Relaxed structures: P63/mmc Ti(0001) on Fd-3m Ge(111)

7 cells of Ti(0001) on 4 of Ge(111), with [41-50] along [10-1]; the film is strained by +3.2% and +3.2% in the plane and −2.1% along its normal. The learned potential PET-MAD placed the film on the substrate, for up to three pairs of terminations. DFT then relaxed up to 6 Å on each side of the interface, with the rest of the substrate held and the rest of the film rigid, and the same atoms of each slab alone.

The interface (Ge56H4Ti35), relaxed in r2SCAN+rVV10:
95
Lattice="8.0016 0 0 -4.0008 6.9296 0 0 0 48" pbc="T T F"
H 2.011 1.156 7.454
H 6.012 1.156 7.454
H 0.01 4.621 7.454
H 4.011 4.621 7.454
Ge 2.009 1.157 8.996
Ge 6.01 1.157 8.996
Ge 0.009 4.622 8.996
Ge 4.01 4.622 8.996
Ge 0.008 2.312 9.775
Ge 4.009 2.312 9.775
Ge -1.992 5.776 9.775
Ge 2.008 5.776 9.775
Ge 0.007 2.311 12.22
Ge 4.008 2.311 12.22
Ge -1.993 5.775 12.22
Ge 2.008 5.775 12.22
Ge 0.007 0.001 13.042
Ge 4.008 0.001 13.042
Ge -1.993 3.465 13.042
Ge 2.007 3.465 13.042
Ge 0 0 15.491
Ge 4.001 0 15.491
Ge -2 3.465 15.491
Ge 2 3.465 15.491
Ge 2 1.155 16.308
Ge 6.001 1.155 16.308
Ge 0 4.62 16.308
Ge 4.001 4.62 16.308
Ge 2 1.155 18.758
Ge 6.001 1.155 18.758
Ge 0 4.62 18.758
Ge 4.001 4.62 18.758
Ge 0 2.31 19.574
Ge 4.001 2.31 19.574
Ge -2 5.775 19.574
Ge 2 5.775 19.574
Ge 0 2.31 22.024
Ge 4.001 2.31 22.024
Ge -2 5.775 22.024
Ge 2 5.775 22.024
Ge 0 0 22.841
Ge 4.001 0 22.841
Ge -2 3.465 22.841
Ge 2 3.465 22.841
Ge 0.078 0.081 25.31
Ge 3.878 0.058 25.307
Ge 2.026 3.356 25.303
Ge -2.004 3.474 25.296
Ge 5.966 1.132 26.002
Ge 0.046 4.632 25.96
Ge 3.971 4.672 25.989
Ge 1.984 1.166 26.497
Ge 0.078 4.592 28.398
Ge 4.008 4.719 28.44
Ge 5.923 1.233 28.457
Ge 1.981 5.848 29.407
Ge -0.192 2.413 29.514
Ge -1.911 5.527 29.538
Ge 4.111 2.517 29.554
Ge 2.004 1.134 29.754
Ti 0.714 4.437 31.448
Ti 3.725 5.285 31.453
Ti 5.426 0.464 31.56
Ti 5.971 3.395 31.643
Ti 0.388 1.575 31.899
Ti 3.15 2.267 31.933
Ti -1.649 6.459 31.921
Ti 7.134 0.015 33.791
Ti 2.413 4.151 33.778
Ti 0.296 6.081 33.814
Ti 4.991 2.025 33.899
Ti -0.35 3.271 33.88
Ti -2.779 4.929 33.868
Ti 1.952 1.12 34.083
Ti 5.381 0.439 36.139
Ti 0.237 1.429 36.139
Ti 3.095 2.419 36.139
Ti 5.953 3.409 36.139
Ti 0.809 4.399 36.139
Ti 3.667 5.389 36.139
Ti -1.477 6.379 36.139
Ti 7.099 0.109 38.448
Ti 1.955 1.099 38.448
Ti 4.812 2.088 38.448
Ti -0.332 3.079 38.448
Ti 2.526 4.068 38.448
Ti -2.618 5.058 38.448
Ti 0.24 6.048 38.448
Ti 5.383 0.433 40.572
Ti 0.239 1.423 40.572
Ti 3.097 2.413 40.572
Ti 5.955 3.403 40.572
Ti 0.811 4.393 40.572
Ti 3.669 5.383 40.572
Ti -1.475 6.373 40.572

The strained slab of P63/mmc Ti(0001) alone (Ti35), relaxed in r2SCAN+rVV10:
35
Lattice="8.0016 0 0 -4.0008 6.9296 0 0 0 22.4" pbc="T T F"
Ti 5.464 0.493 6.792
Ti 0.322 1.481 6.792
Ti 3.179 2.472 6.79
Ti -1.966 3.462 6.79
Ti 0.892 4.452 6.788
Ti 3.748 5.442 6.791
Ti -1.395 6.432 6.79
Ti 7.14 0.15 8.901
Ti 1.999 1.14 8.9
Ti 4.853 2.132 8.9
Ti -0.291 3.121 8.899
Ti 2.567 4.109 8.899
Ti -2.576 5.101 8.899
Ti 0.281 6.089 8.899
Ti 5.435 0.491 11.201
Ti 0.291 1.481 11.201
Ti 3.149 2.471 11.201
Ti -1.995 3.461 11.201
Ti 0.863 4.451 11.201
Ti 3.721 5.441 11.201
Ti -1.423 6.431 11.201
Ti 7.153 0.161 13.51
Ti 2.009 1.151 13.51
Ti 4.866 2.14 13.51
Ti -0.277 3.131 13.51
Ti 2.58 4.12 13.51
Ti -2.564 5.11 13.51
Ti 0.294 6.1 13.51
Ti 5.437 0.485 15.634
Ti 0.293 1.475 15.634
Ti 3.151 2.465 15.634
Ti -1.993 3.455 15.634
Ti 0.865 4.445 15.634
Ti 3.723 5.435 15.634
Ti -1.421 6.425 15.634
